Relaxed structures: I4/mmm MoSi2(001) on Cmcm CaSO4(010)

9 cells of MoSi2(001) on 2 of CaSO4(010), with [010] along [10-1]; the film is strained by +2.8% and +2.4% in the plane and −0.4% along its normal. The learned potential PET-MAD placed the film on the substrate, for up to three pairs of terminations. DFT then relaxed up to 6 Å on each side of the interface, with the rest of the substrate held and the rest of the film rigid, and the same atoms of each slab alone.

The interface (24 Ca, 27 Mo, 96 O, 24 S and 54 Si atoms), relaxed in r2SCAN+rVV10:
225
Lattice="6.9452 6.9712 0 -6.9452 6.9712 0 0 0 44.8" pbc="T T F"
O -4.704 8.713 7.169
O -2.249 8.717 7.16
O 2.242 8.713 7.169
O 4.696 8.717 7.16
Ca -0.003 1.737 8.047
S -3.473 8.713 7.966
Ca -0.003 8.708 8.047
S 3.472 8.713 7.966
O 0.01 4.022 8.255
O 0 6.422 8.25
O 0.01 10.993 8.255
O 0 13.393 8.25
O -3.467 7.513 8.871
O 3.478 7.513 8.871
O -3.47 9.911 8.875
O 3.475 9.911 8.875
S 0.001 5.223 9.097
S 0.001 12.194 9.097
Ca -3.475 5.225 9.366
Ca 3.47 5.225 9.366
O -1.192 5.22 9.998
O 1.187 5.23 10.007
O -1.192 12.192 9.998
O 1.187 12.201 10.007
O -1.188 1.74 10.243
O 1.19 1.741 10.242
O -1.188 8.712 10.243
O 1.19 8.712 10.242
S 0.001 1.741 11.12
Ca -3.473 8.712 11.051
S 0.001 8.713 11.12
Ca 3.472 8.712 11.051
O -3.472 4.044 11.453
O 3.473 4.044 11.453
O -3.473 6.409 11.45
O 3.473 6.409 11.45
O 0.001 0.558 12.005
O 0.002 2.925 12.004
O 0.001 7.529 12.005
O 0.002 9.896 12.004
S -3.473 5.227 12.343
Ca 0 5.228 12.297
S 3.473 5.227 12.343
Ca 0 12.199 12.297
O -4.661 5.228 13.209
O -2.284 5.228 13.209
O 2.284 5.228 13.209
O 4.661 5.228 13.209
O -4.661 8.714 13.343
O -2.284 8.714 13.343
O 2.284 8.714 13.343
O 4.661 8.714 13.343
Ca 0 1.743 14.199
S -3.473 8.714 14.216
Ca 0 8.714 14.199
S 3.473 8.714 14.216
O 0 4.049 14.542
O 0 6.408 14.542
O 0 11.02 14.542
O 0 13.379 14.542
O -3.473 7.534 15.1
O 3.473 7.535 15.1
O -3.473 9.894 15.1
O 3.473 9.894 15.1
Ca -3.473 5.228 15.443
S 0 5.228 15.426
Ca 3.473 5.228 15.443
S 0 12.2 15.426
O -1.188 5.228 16.299
O 1.188 5.228 16.299
O -1.188 12.2 16.299
O 1.188 12.2 16.299
O -1.188 1.743 16.433
O 1.188 1.743 16.433
O -1.188 8.714 16.433
O 1.188 8.714 16.433
S 0 1.743 17.306
Ca -3.473 8.714 17.289
S 0 8.714 17.306
Ca 3.473 8.714 17.289
O -3.473 4.049 17.632
O 3.473 4.049 17.632
O -3.473 6.408 17.632
O 3.473 6.408 17.632
O 0 0.563 18.19
O 0 2.922 18.19
O 0 7.535 18.19
O 0 9.894 18.19
S -3.473 5.228 18.516
Ca 0 5.228 18.533
S 3.473 5.228 18.516
Ca 0 12.2 18.533
O -4.661 5.228 19.39
O -2.284 5.228 19.39
O 2.284 5.228 19.39
O 4.661 5.228 19.39
O -4.661 8.714 19.523
O -2.284 8.714 19.523
O 2.284 8.714 19.523
O 4.661 8.714 19.523
Ca 0 1.74 20.426
S -3.473 8.713 20.393
Ca 0 8.717 20.426
S 3.473 8.714 20.393
O 0 4.046 20.712
O 0 6.41 20.711
O -0.002 11.018 20.718
O -0.001 13.382 20.718
O -3.473 7.531 21.285
O 3.473 7.531 21.285
O -3.471 9.896 21.285
O 3.472 9.896 21.284
Ca -3.496 5.228 21.619
S -0.001 5.228 21.598
Ca 3.497 5.228 21.619
S 0 12.2 21.61
O -1.196 5.227 22.471
O 1.196 5.227 22.468
O -1.189 12.201 22.482
O 1.19 12.2 22.481
O -1.199 1.756 22.67
O 1.195 1.758 22.663
O -1.191 8.698 22.671
O 1.187 8.699 22.665
Ca -3.472 8.714 23.385
Ca 3.467 8.714 23.385
S 0.001 1.739 23.567
S 0 8.718 23.578
O -3.575 4.033 23.821
O 3.575 4.033 23.822
O -3.575 6.424 23.819
O 3.575 6.425 23.82
O 0.003 0.512 24.369
O 0.004 2.917 24.436
O 0.007 7.532 24.435
O 0.002 9.954 24.37
S -3.465 5.229 24.689
Ca 0 5.225 24.666
S 3.463 5.229 24.689
Ca -0.001 12.204 24.773
O -2.219 5.227 25.426
O 2.218 5.226 25.427
O -4.65 5.229 25.628
O 4.647 5.229 25.63
Si -0.002 0.604 27.642
Si -0.002 9.858 27.642
Si -2.308 2.865 27.681
Si 2.304 2.865 27.682
Si -4.667 5.231 27.709
Si -0.002 5.231 27.739
Si 4.663 5.231 27.709
Si -2.308 7.597 27.681
Si 2.304 7.597 27.681
Mo -2.342 5.231 28.844
Mo 2.337 5.231 28.843
Mo -0.002 12.202 28.811
Mo -0.002 2.898 28.87
Mo -4.639 7.549 28.852
Mo 4.635 7.549 28.852
Mo -0.002 7.563 28.87
Mo -2.31 9.883 28.852
Mo 2.306 9.883 28.852
Si -0.002 0.577 30.12
Si -2.324 2.916 30.134
Si 2.319 2.917 30.134
Si -0.002 5.231 30.148
Si -2.324 7.545 30.134
Si 2.319 7.545 30.134
Si -0.002 9.885 30.12
Si -4.626 5.231 30.167
Si 4.621 5.231 30.167
Si -0.002 2.901 31.416
Si -2.317 5.231 31.418
Si 2.312 5.231 31.418
Si -4.635 7.559 31.416
Si -0.002 7.561 31.416
Si 4.631 7.559 31.416
Si -2.314 9.873 31.416
Si 2.31 9.873 31.416
Si -0.002 12.202 31.417
Mo -0.002 0.583 32.707
Mo -2.317 2.907 32.707
Mo 2.313 2.907 32.707
Mo -4.632 5.231 32.707
Mo -0.002 5.231 32.707
Mo 4.628 5.231 32.707
Mo -2.317 7.554 32.707
Mo 2.313 7.554 32.707
Mo -0.002 9.878 32.707
Si -0.001 2.907 33.972
Si -2.316 5.231 33.972
Si 2.314 5.231 33.972
Si -4.631 7.555 33.972
Si -0.001 7.555 33.972
Si 4.629 7.555 33.972
Si -2.316 9.879 33.972
Si 2.314 9.879 33.972
Si -0.001 12.202 33.972
Si 0.003 0.585 35.257
Si -2.312 2.908 35.257
Si 2.318 2.908 35.257
Si -4.627 5.232 35.257
Si 0.003 5.232 35.257
Si 4.633 5.232 35.257
Si -2.312 7.556 35.257
Si 2.318 7.556 35.257
Si 0.003 9.88 35.257
Mo 0.001 2.908 36.523
Mo -2.314 5.231 36.523
Mo 2.316 5.231 36.523
Mo -4.629 7.555 36.523
Mo 0.001 7.555 36.523
Mo 4.631 7.555 36.523
Mo -2.314 9.879 36.523
Mo 2.316 9.879 36.523
Mo 0.001 12.203 36.523
Si 0.004 0.583 37.722
Si -2.311 2.907 37.722
Si 2.319 2.907 37.722
Si -4.626 5.23 37.722
Si 0.004 5.23 37.722
Si 4.634 5.23 37.722
Si -2.311 7.554 37.722
Si 2.319 7.554 37.722
Si 0.004 9.878 37.722

The strained slab of I4/mmm MoSi2(001) alone (27 Mo and 54 Si atoms), relaxed in r2SCAN+rVV10:
81
Lattice="6.9452 6.9712 0 -6.9452 6.9712 0 0 0 24" pbc="T T F"
Si -0.008 0.587 6.997
Si -2.323 2.911 6.997
Si 2.307 2.911 6.997
Si -4.638 5.234 6.997
Si -0.008 5.234 6.997
Si 4.622 5.234 6.997
Si -2.323 7.558 6.997
Si 2.307 7.558 6.997
Si -0.008 9.882 6.997
Mo -0.008 2.911 8.151
Mo -2.323 5.234 8.151
Mo 2.307 5.234 8.151
Mo -4.638 7.558 8.151
Mo -0.008 7.558 8.151
Mo 4.622 7.558 8.151
Mo -2.323 9.882 8.151
Mo 2.307 9.882 8.151
Mo -0.008 12.206 8.151
Si -0.008 0.587 9.439
Si -2.323 2.911 9.439
Si 2.307 2.911 9.439
Si -4.638 5.234 9.439
Si -0.008 5.234 9.439
Si 4.622 5.234 9.439
Si -2.323 7.558 9.439
Si 2.307 7.558 9.439
Si -0.008 9.882 9.439
Si -0.008 2.911 10.714
Si -2.323 5.234 10.714
Si 2.307 5.234 10.714
Si -4.638 7.558 10.714
Si -0.008 7.558 10.714
Si 4.622 7.558 10.714
Si -2.323 9.882 10.714
Si 2.308 9.882 10.714
Si -0.008 12.206 10.714
Mo -0.008 0.587 12.005
Mo -2.323 2.911 12.005
Mo 2.308 2.911 12.005
Mo -4.638 5.234 12.005
Mo -0.007 5.234 12.005
Mo 4.623 5.234 12.005
Mo -2.323 7.558 12.005
Mo 2.308 7.558 12.005
Mo -0.007 9.882 12.005
Si -0.007 2.911 13.271
Si -2.322 5.235 13.271
Si 2.308 5.235 13.271
Si -4.637 7.558 13.271
Si -0.007 7.558 13.271
Si 4.623 7.559 13.271
Si -2.322 9.882 13.271
Si 2.308 9.882 13.271
Si -0.007 12.206 13.271
Si -0.002 0.588 14.556
Si -2.317 2.912 14.556
Si 2.313 2.912 14.556
Si -4.632 5.236 14.556
Si -0.002 5.236 14.556
Si 4.628 5.236 14.556
Si -2.317 7.56 14.556
Si 2.313 7.56 14.556
Si -0.002 9.883 14.556
Mo -0.004 2.911 15.822
Mo -2.319 5.235 15.822
Mo 2.311 5.235 15.822
Mo -4.634 7.559 15.822
Mo -0.004 7.559 15.822
Mo 4.626 7.559 15.822
Mo -2.319 9.883 15.822
Mo 2.311 9.883 15.822
Mo -0.004 12.206 15.822
Si -0.001 0.586 17.021
Si -2.317 2.91 17.021
Si 2.314 2.91 17.021
Si -4.632 5.234 17.021
Si -0.001 5.234 17.021
Si 4.629 5.234 17.021
Si -2.316 7.558 17.021
Si 2.314 7.558 17.021
Si -0.001 9.881 17.021
